Relaxed structures: C2/c Pd5B2(100) on P-3m1 Ge2Sb2Te5(0001)

4 cells of Pd5B2(100) on 7 of Ge2Sb2Te5(0001), with [02-1] along [5-4-10]; the film is strained by +2.5% and −2.0% in the plane and +0.3% along its normal. The learned potential PET-MAD placed the film on the substrate, for up to three pairs of terminations. DFT then relaxed up to 6 Å on each side of the interface, with the rest of the substrate held and the rest of the film rigid, and the same atoms of each slab alone.

The interface (32 B, 28 Ge, 80 Pd, 28 Sb and 70 Te atoms), relaxed in r2SCAN+rVV10:
238
Lattice="-2.1216 11.0243 0 -8.4865 -7.3495 0 0 0 60.48" pbc="T T F"
Te -8.483 -2.448 7.828
Te -4.24 -2.448 7.828
Te -6.362 1.227 7.828
Te -2.118 1.227 7.828
Te -8.483 4.902 7.828
Te -4.24 4.902 7.828
Te -2.118 8.577 7.828
Sb -8.481 -7.346 9.534
Sb -6.359 -3.671 9.534
Sb -8.481 0.004 9.534
Sb -4.238 0.004 9.534
Sb -6.359 3.679 9.534
Sb -2.116 3.679 9.534
Sb -4.238 7.353 9.534
Te -8.485 -4.897 11.55
Te -6.363 -1.223 11.55
Te -2.12 -1.223 11.55
Te -8.485 2.452 11.55
Te -4.241 2.452 11.55
Te -6.363 6.127 11.55
Te -2.12 6.127 11.55
Ge -8.486 -2.45 13.21
Ge -4.243 -2.45 13.21
Ge -6.365 1.225 13.21
Ge -2.122 1.225 13.21
Ge -8.486 4.9 13.21
Ge -4.243 4.9 13.21
Ge -2.122 8.575 13.21
Te -6.365 -3.675 14.928
Te -8.486 0 14.928
Te -4.243 0 14.928
Te 0 0 14.928
Te -6.365 3.675 14.928
Te -2.122 3.675 14.928
Te -4.243 7.349 14.928
Ge -8.486 -4.9 16.647
Ge -6.365 -1.225 16.647
Ge -2.122 -1.225 16.647
Ge -8.486 2.45 16.647
Ge -4.243 2.45 16.647
Ge -6.365 6.125 16.647
Ge -2.122 6.125 16.647
Te -8.486 -2.45 18.306
Te -4.243 -2.45 18.306
Te -6.365 1.225 18.306
Te -2.122 1.225 18.306
Te -8.486 4.9 18.306
Te -4.243 4.9 18.306
Te -2.122 8.575 18.306
Sb -6.365 -3.675 20.336
Sb -8.486 0 20.336
Sb -4.243 0 20.336
Sb 0 0 20.336
Sb -6.365 3.675 20.336
Sb -2.122 3.675 20.336
Sb -4.243 7.349 20.336
Te -8.486 -4.9 22.038
Te -6.365 -1.225 22.038
Te -2.122 -1.225 22.038
Te -8.486 2.45 22.038
Te -4.243 2.45 22.038
Te -6.365 6.125 22.038
Te -2.122 6.125 22.038
Te -8.486 -2.45 25.149
Te -4.243 -2.45 25.149
Te -6.365 1.225 25.149
Te -2.122 1.225 25.149
Te -8.486 4.9 25.149
Te -4.243 4.9 25.149
Te -2.122 8.575 25.149
Sb -6.365 -3.675 26.851
Sb -8.486 0 26.851
Sb -4.243 0 26.851
Sb 0 0 26.851
Sb -6.365 3.675 26.851
Sb -2.122 3.675 26.851
Sb -4.243 7.349 26.851
Te -8.486 -4.9 28.881
Te -6.365 -1.225 28.881
Te -2.122 -1.225 28.881
Te -8.486 2.45 28.881
Te -4.243 2.45 28.881
Te -6.365 6.125 28.881
Te -2.122 6.125 28.881
Ge -8.486 -2.45 30.54
Ge -4.243 -2.45 30.54
Ge -6.365 1.225 30.54
Ge -2.122 1.225 30.54
Ge -8.486 4.9 30.54
Ge -4.243 4.9 30.54
Ge -2.122 8.575 30.54
Te -6.365 -3.675 32.259
Te -8.486 0 32.259
Te -4.243 0 32.259
Te 0 0 32.259
Te -6.365 3.675 32.259
Te -2.122 3.675 32.259
Te -4.243 7.349 32.259
Ge -8.486 -4.9 33.977
Ge -6.365 -1.225 33.977
Ge -2.122 -1.225 33.977
Ge -8.486 2.45 33.977
Ge -4.243 2.45 33.977
Ge -6.365 6.125 33.977
Ge -2.122 6.125 33.977
Te -4.294 4.914 35.544
Te -8.529 -2.461 35.62
Te -2.088 1.237 35.564
Te -8.465 4.978 35.646
Te -2.124 8.454 35.628
Te -4.234 -2.433 35.739
Te -6.267 1.277 35.675
Sb -2.18 10.944 37.357
Sb -8.477 0.036 37.531
Sb -6.446 -3.601 37.562
Sb -6.329 3.606 37.585
Sb -3.994 -0.2 37.736
Sb -2.357 3.82 37.715
Te -8.754 -5.078 39.053
Te -8.518 2.422 39.246
Te -1.838 -1.333 39.494
Te -6.094 -1.084 39.512
Te -4.357 2.502 39.584
Te -9.505 -1.666 39.711
Sb -4.501 6.489 39.668
Te -7.332 5.851 39.842
Pd -0.977 0.771 41.231
Pd -7.771 -4.184 41.342
Pd -5.209 -2.878 41.285
Pd -3.618 -0.467 41.264
Pd -8.412 0.776 41.326
Pd -6.709 3.165 41.257
Pd -4.074 4.451 41.371
Pd -2.523 6.882 41.404
Pd -5.102 6.833 42.404
Pd -3.513 9.304 42.447
Pd -8.788 -1.78 42.483
Pd -6.149 -0.542 42.459
Pd -4.541 1.914 42.474
Pd -9.307 3.139 42.492
Pd -1.847 3.087 42.521
Pd -7.725 5.547 42.51
B -2.644 1.009 42.645
B -7.869 -5.883 42.667
B -6.885 -2.663 42.739
B -3.567 -2.18 42.689
B -10.086 1.088 42.75
B -6.756 1.474 42.662
B -5.798 4.672 42.717
B -2.452 5.098 42.815
Pd -7.666 -4.18 44.015
Pd -5.147 -2.769 43.993
Pd -3.458 -0.468 43.973
Pd -8.334 0.888 44.002
Pd -0.931 0.87 43.966
Pd -6.618 3.187 43.975
Pd -4.104 4.61 44.043
Pd -2.343 6.878 44.053
Pd -7.442 -1.565 44.903
Pd -5.732 0.76 44.902
Pd -3.209 2.126 44.904
Pd -8.92 4.411 44.913
Pd -1.495 4.414 44.915
Pd -6.399 5.8 44.907
Pd -4.669 8.106 44.888
Pd -2.149 9.469 44.901
B -8.451 -7.143 46.136
B -4.202 -3.46 46.104
B -8.222 -3.123 46.118
B -7.381 0.201 46.12
B -3.987 0.578 46.13
B -3.163 3.886 46.128
B -7.169 4.242 46.121
B -2.922 7.912 46.129
Pd -4.754 -1.458 46.444
Pd -2.083 -0.269 46.428
Pd -7.932 2.21 46.443
Pd -0.52 2.204 46.437
Pd -6.316 -3.94 46.455
Pd -9.491 -0.262 46.462
Pd -5.27 3.402 46.452
Pd -3.697 5.896 46.471
Pd -7.346 -1.519 47.606
Pd -5.689 0.846 47.603
Pd -3.103 2.155 47.606
Pd -8.871 4.521 47.603
Pd -1.445 4.521 47.603
Pd -6.285 5.83 47.606
Pd -4.628 8.196 47.603
Pd -2.042 9.505 47.606
Pd -7.791 -4.043 48.883
Pd -5.067 -2.899 48.884
Pd -3.548 -0.368 48.883
Pd -8.25 0.775 48.884
Pd -0.824 0.775 48.884
Pd -6.73 3.307 48.883
Pd -4.006 4.45 48.884
Pd -2.487 6.982 48.883
B -5.874 -4.924 48.977
B -9.057 -1.249 48.977
B -1.631 -1.249 48.977
B -5.67 -0.879 48.987
B -4.814 2.425 48.977
B -8.852 2.796 48.987
B -1.427 2.796 48.987
B -4.609 6.471 48.987
Pd -7.242 -1.511 50.267
Pd -5.663 0.959 50.263
Pd -2.999 2.164 50.267
Pd -8.846 4.634 50.263
Pd -1.42 4.634 50.263
Pd -6.181 5.838 50.267
Pd -4.603 8.309 50.263
Pd -1.938 9.513 50.267
Pd -6.241 -3.886 51.45
Pd -4.691 -1.39 51.448
Pd -9.424 -0.212 51.45
Pd -1.998 -0.212 51.45
Pd -7.873 2.285 51.448
Pd -0.447 2.285 51.448
Pd -5.18 3.463 51.45
Pd -3.63 5.96 51.448
B -7.088 -5.583 52.25
B -2.845 -1.909 52.25
B -6.028 1.766 52.25
B -1.784 5.441 52.25
B -6.488 -1.987 52.253
B -9.671 1.688 52.253
B -2.245 1.688 52.253
B -5.427 5.362 52.253
Pd -8.404 -2.665 52.713
Pd -6.971 -0.031 52.713
Pd -4.161 1.01 52.713
Pd -10.153 3.644 52.713
Pd -2.727 3.644 52.713
Pd -7.343 4.685 52.713
Pd -5.91 7.319 52.713
Pd -3.1 8.359 52.713

The strained slab of C2/c Pd5B2(100) alone (32 B and 80 Pd atoms), relaxed in r2SCAN+rVV10:
112
Lattice="-2.1216 11.0243 0 -8.4865 -7.3495 0 0 0 25.6" pbc="T T F"
Pd -7.821 -4.214 7.101
Pd -5.229 -2.926 7.104
Pd -3.578 -0.539 7.101
Pd -8.411 0.749 7.104
Pd -0.985 0.749 7.104
Pd -6.761 3.136 7.1
Pd -4.168 4.424 7.104
Pd -2.517 6.811 7.1
Pd -8.792 -1.791 8.232
Pd -6.147 -0.55 8.231
Pd -4.548 1.884 8.232
Pd -9.33 3.125 8.231
Pd -1.904 3.125 8.231
Pd -7.731 5.558 8.232
Pd -5.087 6.799 8.231
Pd -3.488 9.233 8.232
B -7.828 -5.888 8.362
B -6.889 -2.676 8.354
B -3.584 -2.213 8.362
B -10.071 0.998 8.354
B -2.646 0.998 8.354
B -6.767 1.462 8.362
B -5.828 4.673 8.354
B -2.524 5.136 8.362
Pd -7.624 -4.139 9.752
Pd -5.135 -2.729 9.757
Pd -3.381 -0.464 9.752
Pd -8.317 0.946 9.757
Pd -0.892 0.946 9.757
Pd -6.563 3.21 9.752
Pd -4.074 4.621 9.757
Pd -2.32 6.885 9.752
Pd -7.434 -1.53 10.647
Pd -5.708 0.76 10.647
Pd -3.191 2.145 10.647
Pd -8.891 4.434 10.647
Pd -1.465 4.434 10.647
Pd -6.373 5.82 10.647
Pd -4.647 8.109 10.647
Pd -2.13 9.495 10.647
B -8.434 -7.116 11.838
B -4.19 -3.441 11.838
B -8.202 -3.092 11.842
B -7.373 0.234 11.838
B -3.959 0.583 11.843
B -3.129 3.909 11.838
B -7.141 4.258 11.842
B -2.898 7.933 11.843
Pd -6.29 -3.905 12.189
Pd -4.717 -1.436 12.194
Pd -9.472 -0.231 12.189
Pd -2.047 -0.231 12.189
Pd -7.899 2.239 12.194
Pd -0.474 2.239 12.194
Pd -5.229 3.444 12.189
Pd -3.656 5.914 12.194
Pd -7.304 -1.479 13.346
Pd -5.646 0.887 13.342
Pd -3.06 2.196 13.346
Pd -8.829 4.562 13.342
Pd -1.403 4.562 13.342
Pd -6.243 5.871 13.346
Pd -4.585 8.236 13.342
Pd -1.999 9.546 13.346
Pd -7.748 -4.002 14.623
Pd -5.025 -2.859 14.624
Pd -3.505 -0.327 14.623
Pd -8.207 0.816 14.624
Pd -0.782 0.816 14.624
Pd -6.688 3.347 14.623
Pd -3.964 4.491 14.624
Pd -2.444 7.022 14.623
B -5.832 -4.883 14.717
B -9.014 -1.209 14.717
B -1.589 -1.209 14.717
B -5.628 -0.838 14.727
B -4.771 2.466 14.717
B -8.81 2.837 14.727
B -1.384 2.837 14.727
B -4.567 6.512 14.727
Pd -7.2 -1.471 16.007
Pd -5.621 1 16.003
Pd -2.957 2.204 16.007
Pd -8.803 4.675 16.003
Pd -1.378 4.675 16.003
Pd -6.139 5.879 16.007
Pd -4.56 8.349 16.003
Pd -1.896 9.554 16.007
Pd -8.892 -5.024 17.187
Pd -6.199 -3.846 17.189
Pd -4.648 -1.349 17.187
Pd -9.381 -0.171 17.189
Pd -1.956 -0.171 17.189
Pd -7.831 2.326 17.187
Pd -5.138 3.504 17.189
Pd -3.587 6 17.187
B -7.046 -5.543 17.99
B -6.446 -1.946 17.992
B -2.803 -1.868 17.99
B -9.628 1.728 17.992
B -2.203 1.728 17.992
B -5.985 1.807 17.99
B -5.385 5.403 17.992
B -1.742 5.482 17.99
Pd -8.362 -2.624 18.453
Pd -6.928 0.01 18.453
Pd -4.119 1.051 18.453
Pd -10.111 3.684 18.453
Pd -2.685 3.684 18.453
Pd -7.301 4.725 18.453
Pd -5.867 7.359 18.453
Pd -3.058 8.4 18.453

The interface (32 B, 28 Ge, 80 Pd, 28 Sb and 70 Te atoms), relaxed in r2SCAN+rVV10:
238
Lattice="-2.1216 11.0243 0 -8.4865 -7.3495 0 0 0 60.48" pbc="T T F"
Te -8.483 -2.448 7.698
Te -4.24 -2.448 7.698
Te -6.362 1.227 7.698
Te -2.118 1.227 7.698
Te -8.483 4.902 7.698
Te -4.24 4.902 7.698
Te -2.118 8.577 7.698
Sb -8.481 -7.346 9.404
Sb -6.359 -3.671 9.404
Sb -8.481 0.004 9.404
Sb -4.238 0.004 9.404
Sb -6.359 3.679 9.404
Sb -2.116 3.679 9.404
Sb -4.238 7.353 9.404
Te -8.485 -4.897 11.419
Te -6.363 -1.223 11.419
Te -2.12 -1.223 11.419
Te -8.485 2.452 11.419
Te -4.241 2.452 11.419
Te -6.363 6.127 11.419
Te -2.12 6.127 11.419
Ge -8.486 -2.45 13.079
Ge -4.243 -2.45 13.079
Ge -6.365 1.225 13.079
Ge -2.122 1.225 13.079
Ge -8.486 4.9 13.079
Ge -4.243 4.9 13.079
Ge -2.122 8.575 13.079
Te -6.365 -3.675 14.798
Te -8.486 0 14.798
Te -4.243 0 14.798
Te 0 0 14.798
Te -6.365 3.675 14.798
Te -2.122 3.675 14.798
Te -4.243 7.349 14.798
Ge -8.486 -4.9 16.517
Ge -6.365 -1.225 16.517
Ge -2.122 -1.225 16.517
Ge -8.486 2.45 16.517
Ge -4.243 2.45 16.517
Ge -6.365 6.125 16.517
Ge -2.122 6.125 16.517
Te -8.486 -2.45 18.176
Te -4.243 -2.45 18.176
Te -6.365 1.225 18.176
Te -2.122 1.225 18.176
Te -8.486 4.9 18.176
Te -4.243 4.9 18.176
Te -2.122 8.575 18.176
Sb -6.365 -3.675 20.205
Sb -8.486 0 20.205
Sb -4.243 0 20.205
Sb 0 0 20.205
Sb -6.365 3.675 20.205
Sb -2.122 3.675 20.205
Sb -4.243 7.349 20.205
Te -8.486 -4.9 21.908
Te -6.365 -1.225 21.908
Te -2.122 -1.225 21.908
Te -8.486 2.45 21.908
Te -4.243 2.45 21.908
Te -6.365 6.125 21.908
Te -2.122 6.125 21.908
Te -8.486 -2.45 25.018
Te -4.243 -2.45 25.018
Te -6.365 1.225 25.018
Te -2.122 1.225 25.018
Te -8.486 4.9 25.018
Te -4.243 4.9 25.018
Te -2.122 8.575 25.018
Sb -6.365 -3.675 26.721
Sb -8.486 0 26.721
Sb -4.243 0 26.721
Sb 0 0 26.721
Sb -6.365 3.675 26.721
Sb -2.122 3.675 26.721
Sb -4.243 7.349 26.721
Te -8.486 -4.9 28.75
Te -6.365 -1.225 28.75
Te -2.122 -1.225 28.75
Te -8.486 2.45 28.75
Te -4.243 2.45 28.75
Te -6.365 6.125 28.75
Te -2.122 6.125 28.75
Ge -8.486 -2.45 30.41
Ge -4.243 -2.45 30.41
Ge -6.365 1.225 30.41
Ge -2.122 1.225 30.41
Ge -8.486 4.9 30.41
Ge -4.243 4.9 30.41
Ge -2.122 8.575 30.41
Te -6.365 -3.675 32.128
Te -8.486 0 32.128
Te -4.243 0 32.128
Te 0 0 32.128
Te -6.365 3.675 32.128
Te -2.122 3.675 32.128
Te -4.243 7.349 32.128
Ge -8.486 -4.9 33.847
Ge -6.365 -1.225 33.847
Ge -2.122 -1.225 33.847
Ge -8.486 2.45 33.847
Ge -4.243 2.45 33.847
Ge -6.365 6.125 33.847
Ge -2.122 6.125 33.847
Te -6.332 1.186 35.339
Te -4.287 4.908 35.409
Te -4.269 -2.466 35.54
Te -8.472 4.868 35.5
Te -2.045 8.623 35.516
Te -8.521 -2.41 35.584
Te -2.208 1.261 35.585
Sb -4.111 7.264 37.332
Sb -6.353 -3.772 37.403
Sb -10.602 3.663 37.379
Sb -4.234 0.083 37.452
Sb -2.08 3.997 37.534
Sb -6.486 3.082 37.8
Te -6.195 5.891 38.894
Te -2.112 -1.277 39.022
Sb -7.541 0.346 39.017
Te -8.693 -4.8 39.151
Te -4.231 2.303 39.61
Te -2.195 6.242 39.577
Te -5.893 -1.907 39.862
Te -8.812 3.487 39.877
Pd -2.031 3.938 41.101
Pd -4.461 5.601 41.113
Pd -7.61 -3.557 41.216
Pd -3.618 -0.643 41.199
Pd -6.017 1.007 41.167
Pd -8.87 1.178 41.158
Pd -7.388 5.727 41.238
Pd -2.786 10.19 41.219
Pd -1.966 6.476 42.431
Pd -5.15 -2.74 42.515
B -8.976 -2.498 42.534
Pd -7.526 -0.967 42.524
B -2.071 0.256 42.493
Pd -0.642 1.796 42.539
Pd -3.558 1.899 42.499
B -7.352 2.044 42.549
B -3.736 4.018 42.474
B -5.795 6.636 42.466
B -6.969 -5.221 42.626
Pd -5.919 3.601 42.566
Pd -8.863 3.703 42.608
Pd -4.359 8.197 42.555
B -2.197 8.56 42.578
B -5.322 -0.64 42.657
Pd -2.002 4.009 43.827
Pd -4.419 5.574 43.829
Pd -7.605 -3.593 43.882
Pd -3.549 -0.571 43.866
Pd -5.993 0.979 43.869
Pd -8.889 1.223 43.859
Pd -7.278 5.857 43.883
Pd -2.833 10.177 43.879
Pd -7.583 -6.086 45.029
Pd -5.981 -1.499 45.017
Pd -8.943 -1.397 45.011
Pd -2.03 1.379 45.044
Pd -4.4 3.102 45.034
Pd -7.332 3.192 45.037
Pd -2.82 7.669 45.005
Pd -5.741 7.797 45.043
B -9.472 2.874 45.342
B -5.883 4.678 45.346
B -2.588 5.616 45.343
B -5.752 -3.547 45.371
B -2.161 -1.761 45.369
B -7.474 0.047 45.396
B -4.161 1.052 45.37
B -0.574 2.843 45.363
Pd -7.51 -3.656 46.546
Pd -3.478 -0.589 46.546
Pd -5.919 0.937 46.546
Pd -8.782 1.248 46.546
Pd -1.887 4.004 46.546
Pd -4.328 5.531 46.546
Pd -7.191 5.841 46.546
Pd -2.736 10.124 46.546
Pd -5.138 -2.589 47.502
Pd -7.577 -1.061 47.502
Pd -0.682 1.696 47.502
Pd -3.546 2.005 47.502
Pd -5.986 3.533 47.502
Pd -8.851 3.842 47.502
Pd -1.955 6.598 47.502
Pd -4.395 8.126 47.502
B -8.451 -7.277 48.697
B -6.86 -2.683 48.697
B -3.569 -1.756 48.694
B -8.873 0.081 48.694
B -5.269 1.91 48.697
B -1.978 2.837 48.694
B -7.282 4.675 48.694
B -3.678 6.504 48.697
Pd -6.601 -4.739 49.037
Pd -8.987 -3.06 49.036
Pd -2.092 -0.304 49.036
Pd -5.01 -0.146 49.037
Pd -7.396 1.533 49.036
Pd -3.418 4.448 49.037
Pd -5.805 6.127 49.036
Pd -1.827 9.041 49.037
Pd -4.992 -2.642 50.175
Pd -7.431 -1.109 50.175
Pd -0.536 1.647 50.175
Pd -3.4 1.951 50.175
Pd -5.84 3.484 50.175
Pd -8.704 3.789 50.175
Pd -1.809 6.545 50.175
Pd -4.249 8.078 50.175
Pd -3.47 -0.685 51.546
Pd -8.775 1.153 51.546
Pd -1.879 3.909 51.546
Pd -7.183 5.746 51.546
B -7.254 -5.688 51.607
Pd -7.448 -3.591 51.55
B -8.917 -1.913 51.603
B -5.663 -1.094 51.607
B -2.022 0.843 51.603
Pd -5.857 1.002 51.55
B -7.326 2.68 51.603
B -4.072 3.499 51.607
Pd -4.266 5.595 51.55
B -5.735 7.274 51.603
B -2.481 8.093 51.607
Pd -2.675 10.189 51.55
Pd -5.016 -2.691 52.824
Pd -7.423 -1.063 52.824
Pd -0.527 1.694 52.824
Pd -3.424 1.903 52.824
Pd -5.832 3.531 52.824
Pd -8.729 3.74 52.824
Pd -1.833 6.496 52.824
Pd -4.24 8.124 52.824

The strained slab of C2/c Pd5B2(100) alone (32 B and 80 Pd atoms), relaxed in r2SCAN+rVV10:
112
Lattice="-2.1216 11.0243 0 -8.4865 -7.3495 0 0 0 25.6" pbc="T T F"
Pd -7.566 -3.586 7.006
Pd -3.57 -0.623 7.005
Pd -5.975 1.008 7.005
Pd -8.874 1.214 7.005
Pd -1.979 3.97 7.006
Pd -4.384 5.601 7.006
Pd -7.283 5.807 7.005
Pd -2.792 10.194 7.005
B -6.925 -5.196 8.222
B -8.965 -2.511 8.22
B -5.334 -0.602 8.221
B -2.07 0.245 8.22
B -7.374 2.083 8.22
B -3.743 3.991 8.222
B -5.783 6.676 8.22
B -2.151 8.585 8.221
Pd -5.131 -2.689 8.316
Pd -7.515 -0.997 8.316
Pd -0.62 1.76 8.316
Pd -3.539 1.904 8.316
Pd -5.924 3.597 8.316
Pd -8.843 3.742 8.316
Pd -1.948 6.498 8.316
Pd -4.332 8.19 8.316
Pd -7.605 -3.627 9.648
Pd -3.574 -0.565 9.648
Pd -6.014 0.966 9.648
Pd -8.878 1.272 9.648
Pd -1.983 4.028 9.648
Pd -4.423 5.56 9.648
Pd -7.287 5.866 9.648
Pd -2.832 10.153 9.648
Pd -7.572 -6.118 10.815
Pd -5.98 -1.524 10.815
Pd -8.902 -1.385 10.815
Pd -2.007 1.371 10.815
Pd -4.389 3.069 10.815
Pd -7.311 3.209 10.815
Pd -2.798 7.662 10.815
Pd -5.72 7.802 10.815
B -5.749 -3.587 11.106
B -2.141 -1.744 11.106
B -7.445 0.093 11.106
B -4.158 1.006 11.106
B -9.462 2.844 11.106
B -0.549 2.849 11.106
B -5.853 4.686 11.106
B -2.566 5.6 11.106
Pd -7.474 -3.675 12.322
Pd -3.442 -0.608 12.323
Pd -5.883 0.919 12.322
Pd -8.746 1.229 12.323
Pd -1.851 3.986 12.323
Pd -4.292 5.512 12.322
Pd -7.155 5.823 12.323
Pd -2.7 10.106 12.322
Pd -5.102 -2.607 13.278
Pd -7.541 -1.079 13.278
Pd -0.646 1.677 13.278
Pd -3.51 1.986 13.278
Pd -5.95 3.514 13.278
Pd -8.815 3.824 13.278
Pd -1.919 6.58 13.278
Pd -4.359 8.108 13.278
B -6.824 -2.702 14.474
B -3.533 -1.774 14.471
B -8.837 0.063 14.471
B -5.233 1.892 14.474
B -1.942 2.819 14.471
B -10.537 3.729 14.474
B -7.246 4.656 14.471
B -3.642 6.485 14.474
Pd -6.565 -4.758 14.813
Pd -8.951 -3.079 14.812
Pd -2.056 -0.323 14.812
Pd -4.974 -0.164 14.813
Pd -7.36 1.515 14.812
Pd -3.382 4.429 14.813
Pd -5.769 6.108 14.812
Pd -1.791 9.023 14.813
Pd -4.956 -2.661 15.952
Pd -7.395 -1.128 15.951
Pd -0.5 1.628 15.951
Pd -3.364 1.933 15.952
Pd -5.804 3.466 15.951
Pd -8.669 3.77 15.952
Pd -1.773 6.526 15.952
Pd -4.213 8.059 15.951
Pd -7.412 -3.61 17.327
Pd -3.435 -0.703 17.322
Pd -5.821 0.984 17.327
Pd -8.739 1.134 17.322
Pd -1.843 3.89 17.322
Pd -4.23 5.577 17.327
Pd -7.147 5.728 17.322
Pd -2.639 10.171 17.327
B -7.218 -5.706 17.383
B -8.881 -1.931 17.38
B -5.627 -1.113 17.383
B -1.986 0.825 17.38
B -7.29 2.662 17.38
B -4.036 3.481 17.383
B -5.699 7.256 17.38
B -2.445 8.074 17.383
Pd -4.98 -2.709 18.601
Pd -7.387 -1.081 18.601
Pd -0.491 1.675 18.601
Pd -3.389 1.884 18.601
Pd -5.796 3.513 18.601
Pd -8.693 3.722 18.601
Pd -1.797 6.478 18.601
Pd -4.204 8.106 18.601
